Relaxed surfaces of TcMg6V11O36 (Cm)

Miller indices refer to the conventional cell with roughly a = 13.3 Å, b = 10.4 Å, c = 9.3 Å, beta = 109.0°. A slab's termination, or an adsorbate's site, needn't be the most stable one. Unless it was free, the lattice is the bulk crystal's, which may come from another functional.

A (20-1) slab (12 Mg, 72 O, 2 Tc and 22 V atoms, net moment 2 μB), relaxed in r2SCAN with the first 48 atoms held:
108
Lattice="10.4595 0 0 -5.2298 9.5306 0 0 0 27.2965" pbc="T T F"
O 0 1.977 11.356
O 3.503 1.937 11.581
O 6.956 1.937 11.581
O -1.769 3.981 12.005
O 1.769 3.981 12.005
O 5.23 3.971 11.997
V -1.757 6.099 12.04
V 1.757 6.099 12.04
V 5.23 6.114 11.974
Mg 0 0.042 12.087
V 0 3.473 12.193
Mg -1.739 9.526 12.19
Mg 1.739 9.526 12.19
V 3.502 3.427 12.299
V 6.958 3.427 12.299
O 0 5.541 12.284
O 3.502 5.574 12.301
O 6.958 5.574 12.301
O 5.23 7.614 12.664
O -1.728 7.58 12.803
O 1.728 7.58 12.803
O 1.671 0.412 13.352
O 8.789 0.412 13.352
O 5.23 0.336 13.451
O 0 3.118 13.812
O 3.503 3.144 13.945
O 6.957 3.144 13.945
O -1.715 5.469 14.539
O 1.715 5.469 14.539
O 5.23 5.425 14.6
V 1.684 0.137 15.007
V 8.775 0.137 15.007
O -3.528 7.443 14.96
O 3.528 7.443 14.96
O 0 7.536 15.124
Tc 5.23 0.031 15.207
Mg -1.745 3.541 15.163
Mg 1.745 3.541 15.163
Mg 5.23 3.52 15.227
V 5.23 6.911 15.329
V -1.809 6.957 15.276
V 1.809 6.957 15.276
O -1.876 9.077 15.3
O 1.876 9.077 15.3
O 5.23 9.065 15.368
O 1.706 1.62 15.747
O 8.754 1.62 15.747
O 5.23 1.654 15.967
O 0 2.697 6.87
O 3.501 2.781 7.021
O 6.959 2.781 7.021
Tc 0 2.473 8.497
O -3.511 7.918 8.478
O 0 7.892 8.543
O 3.511 7.918 8.478
V 3.53 2.624 8.588
V 6.929 2.624 8.588
O 0 0.446 8.75
O 3.493 0.379 8.777
O 6.967 0.379 8.777
O 1.771 2.014 9.016
O 5.23 2.008 9.013
O 8.689 2.014 9.016
O 0 4.144 9.198
O 3.5 4.197 9.22
O 6.959 4.197 9.22
V -3.437 9.423 9.174
V 0 9.419 9.2
V 3.437 9.423 9.174
Mg 0 6.107 9.441
Mg 3.474 6.134 9.362
Mg 6.986 6.134 9.362
O -1.756 6.368 10.334
O 1.756 6.368 10.334
O 5.23 6.366 10.288
O -3.457 9.164 10.814
O 0 9.185 10.849
O 3.457 9.164 10.814
O 0 3.876 16.396
O 3.46 3.927 16.454
O 7 3.927 16.454
O -1.82 6.691 16.949
O 1.82 6.691 16.949
O 5.23 6.67 17.001
O 0 9.011 17.388
Mg 0 7.052 17.768
Mg -3.505 6.945 18.035
Mg 3.505 6.945 18.035
V 3.471 3.628 18.104
V 6.989 3.628 18.104
V 0 3.689 18.069
O -3.487 8.877 18.104
O 3.487 8.877 18.104
O 3.45 1.568 18.228
O 7.009 1.568 18.228
O 0 1.542 18.268
V 5.23 0.968 18.39
O 5.23 3.088 18.462
O -1.72 3.203 18.495
O 1.72 3.203 18.495
O 0 5.258 18.649
V 1.722 0.955 18.704
V 8.738 0.955 18.704
O 3.536 5.135 18.822
O 6.924 5.135 18.822
O 5.23 0.374 19.844
O 1.744 0.831 20.271
O 8.716 0.831 20.271

A (100) slab (12 Mg, 72 O, 2 Tc and 22 V atoms, net moment 4 μB), relaxed in r2SCAN with the first 46 atoms held:
108
Lattice="9.318 0 0 0 10.4595 0 0 0 26.2333" pbc="T T F"
O 5.736 0 10.672
O 5.822 3.462 10.708
O 5.822 6.997 10.708
O 1.109 5.23 10.766
O 8.205 0 11.637
O 3.578 1.706 11.671
O 3.578 8.754 11.671
O 8.269 3.502 11.765
O 3.748 5.23 11.816
O 8.269 6.958 11.765
V 6.618 0 12.092
V 1.971 1.684 12.076
V 1.971 8.775 12.076
V 6.649 3.472 12.151
V 6.649 6.987 12.151
Tc 2.022 5.23 12.297
O 1.75 0 12.743
O 6.421 1.728 12.691
O 1.715 3.353 12.683
O 6.384 5.23 12.7
O 1.715 7.106 12.683
O 6.421 8.731 12.691
O 5.007 0 13.505
O 0.254 1.702 13.49
O 5.019 3.461 13.505
O 5.019 6.999 13.505
O 0.254 8.757 13.49
O 0.43 5.23 13.554
V 0.091 3.421 14.047
V 4.757 5.23 13.978
V 0.091 7.038 14.047
V 0.09 0 14.117
V 4.791 1.728 14.088
V 4.791 8.731 14.088
O 3.077 5.23 14.318
O 7.806 0 14.532
O 3.193 1.726 14.514
O 7.8 3.515 14.458
O 7.8 6.944 14.458
O 3.193 8.733 14.514
O 5.542 5.23 15.437
O 0.97 0 15.533
O 5.649 1.727 15.522
O 0.94 3.411 15.475
O 0.94 7.049 15.475
O 5.649 8.732 15.522
O 7.562 0 7.187
O 2.91 1.76 7.185
O 7.565 3.495 7.18
O 2.912 5.23 7.191
O 7.565 6.965 7.18
O 2.91 8.699 7.185
V 2.663 0 7.792
V 7.322 1.75 7.811
V 2.677 3.493 7.837
V 7.339 5.23 7.834
V 2.677 6.966 7.837
V 7.322 8.709 7.811
O 1.104 0 8.248
O 5.769 1.751 8.292
O 1.132 3.497 8.337
O 5.795 5.23 8.341
O 1.132 6.963 8.337
O 5.769 8.708 8.292
O 3.565 0 9.194
O 8.235 1.761 9.208
O 3.606 3.502 9.232
O 8.272 5.23 9.224
O 3.606 6.957 9.232
O 8.235 8.699 9.208
Mg 9.295 0 9.928
Mg 4.639 1.741 9.96
Mg 0.003 3.483 10.014
Mg 4.669 5.23 10.012
Mg 0.003 6.976 10.014
Mg 4.639 8.718 9.96
O 1.099 1.68 10.651
O 1.099 8.779 10.651
Mg 2.079 5.23 16.117
Mg 6.781 0 16.246
Mg 2.115 1.726 16.227
Mg 6.758 3.488 16.191
Mg 6.758 6.972 16.191
Mg 2.115 8.734 16.227
O 3.153 3.542 16.887
O 3.153 6.917 16.887
O 7.825 1.743 16.997
O 7.784 5.23 16.955
O 7.825 8.717 16.997
O 3.077 0 17.052
O 5.625 3.538 17.843
O 0.949 5.23 17.805
O 5.625 6.922 17.843
O 0.982 1.785 17.899
O 0.982 8.674 17.899
O 5.807 0 18.097
V 4.06 3.546 18.294
V 8.731 5.23 18.337
V 4.06 6.913 18.294
V 8.754 1.753 18.387
V 8.754 8.706 18.387
Tc 4.149 0 18.506
O 8.547 0 19.021
O 3.817 1.859 18.975
O 8.504 3.503 19.005
O 3.79 5.23 18.995
O 8.504 6.957 19.005
O 3.817 8.601 18.975

A (201) slab (18 Mg, 108 O, 3 Tc and 33 V atoms, net moment 6 μB), relaxed in r2SCAN with the first 66 atoms held:
162
Lattice="10.4595 0 0 5.2298 12.9875 0 0 0 28.7851" pbc="T T F"
O 5.23 10.265 11.736
O 8.757 10.08 11.764
O 12.162 10.08 11.764
V 10.46 6.816 11.948
V 3.472 6.872 11.985
V 6.987 6.872 11.985
V 7.038 10.202 12.331
V 13.881 10.202 12.331
V 10.46 10.236 12.393
O 5.23 6.902 12.594
O 8.731 6.931 12.569
O 12.188 6.931 12.569
O 1.706 3.946 13.033
O 8.754 3.946 13.033
O 5.23 4.164 13.078
O 7.049 11.631 13.179
O 13.87 11.631 13.179
O 10.46 11.686 13.216
Mg 5.23 12.953 13.209
Mg 3.491 0.044 13.289
Mg 6.968 0.044 13.289
O 1.671 1.278 13.312
O 8.789 1.278 13.312
O 5.23 1.344 13.418
O 6.944 8.986 13.461
O 10.46 9.027 13.523
O 13.975 8.986 13.461
O 3.461 6.088 13.954
O 6.999 6.088 13.954
O 10.46 6.077 13.959
V 1.684 2.728 14.156
V 8.775 2.728 14.156
Tc 5.23 2.878 14.326
V 5.23 6.084 14.495
V 8.731 6.167 14.575
V 12.188 6.167 14.575
O 3.353 2.793 14.812
O 7.106 2.793 14.812
O 10.46 2.853 14.848
O 5.23 12.797 15.245
O 8.732 12.914 15.327
O 12.187 12.914 15.327
O 5.23 7.472 15.401
O 8.732 7.605 15.424
O 12.187 7.605 15.424
Mg 6.975 8.885 15.484
Mg 10.46 8.938 15.527
Mg 13.944 8.885 15.484
O 5.23 4.771 15.596
O 5.23 10.167 15.579
O 8.692 10.259 15.569
O 12.227 10.259 15.569
O 8.733 4.967 15.714
O 12.186 4.967 15.714
O 1.702 1.896 16.22
O 8.757 1.896 16.22
O 5.23 2.082 16.191
V 5.23 11.62 16.404
V 8.702 11.676 16.441
V 12.217 11.676 16.441
V 3.421 2.019 16.786
V 7.038 2.019 16.786
V 10.46 2.052 16.848
O 6.958 11.734 17.024
O 10.46 11.706 17.049
O 13.961 11.734 17.024
O 3.487 5.432 7.093
O 6.972 5.432 7.093
O 10.46 5.442 7.1
V 5.23 5.585 7.762
V 8.711 5.554 7.764
V 12.208 5.554 7.764
O 5.23 7.166 8.35
O 8.697 7.116 8.398
O 12.222 7.116 8.398
O 8.773 9.627 8.734
O 12.146 9.627 8.734
O 8.741 12.353 8.71
O 12.178 12.353 8.71
O 5.23 12.521 8.76
Mg 3.451 8.427 8.928
Mg 7.008 8.427 8.928
Mg 10.46 8.384 8.877
O 5.23 9.641 8.874
O 8.714 4.527 9.013
O 12.205 4.527 9.013
O 5.23 4.601 9.043
O 5.23 1.349 9.421
O 1.774 1.349 9.461
O 8.685 1.349 9.461
V 8.773 11.065 9.688
V 12.146 11.065 9.688
Tc 5.23 11.153 9.876
V 10.46 1.198 9.991
V 3.504 1.278 10.049
V 6.955 1.278 10.049
O 7.098 11.001 10.352
O 13.821 11.001 10.352
O 10.46 11.064 10.381
O 10.46 2.713 10.777
O 3.517 2.811 10.811
O 6.942 2.811 10.811
O 10.46 8.023 10.803
O 3.505 8.124 10.867
O 6.954 8.124 10.867
Mg 1.74 3.97 10.988
Mg 5.23 4.046 11.024
Mg 8.719 3.97 10.988
O 10.46 5.378 11.13
O 3.466 5.466 11.126
O 6.994 5.466 11.126
O 10.46 0.017 11.208
O 3.515 0.184 11.285
O 6.944 0.184 11.285
O 6.967 8.719 17.485
O 13.952 8.719 17.485
O 10.46 8.921 17.537
O 3.411 3.449 17.611
O 7.049 3.449 17.611
O 10.46 3.486 17.665
Mg 5.23 4.833 17.686
Mg 8.757 4.936 17.764
Mg 12.162 4.936 17.764
O 3.514 0.802 17.933
O 6.946 0.802 17.933
O 3.542 6.093 17.939
O 6.917 6.093 17.939
O 10.46 0.83 17.985
O 10.46 6.095 17.995
O 5.23 10.855 18.418
O 8.703 10.89 18.414
O 12.216 10.89 18.414
V 3.522 7.61 18.71
V 6.937 7.61 18.71
Tc 10.46 7.751 18.847
V 6.963 10.845 19.029
V 13.956 10.845 19.029
V 10.46 10.864 18.982
O 8.644 7.511 19.373
O 12.275 7.511 19.373
O 5.23 7.565 19.357
O 5.23 4.293 19.687
O 1.757 4.357 19.749
O 8.702 4.357 19.749
Mg 3.474 0.515 19.868
Mg 6.986 0.515 19.868
Mg 10.46 0.506 19.899
O 6.974 9.566 20.016
O 10.46 9.562 20.002
O 13.945 9.566 20.016
O 6.966 12.26 20
O 10.46 12.255 19.961
O 13.953 12.26 20
O 5.23 1.747 20.435
O 1.756 1.778 20.413
O 8.704 1.778 20.413
V 5.23 3.341 20.993
V 1.749 3.357 21.013
V 8.711 3.357 21.013
O 3.497 3.497 21.672
O 6.962 3.497 21.672
O 10.46 3.49 21.674
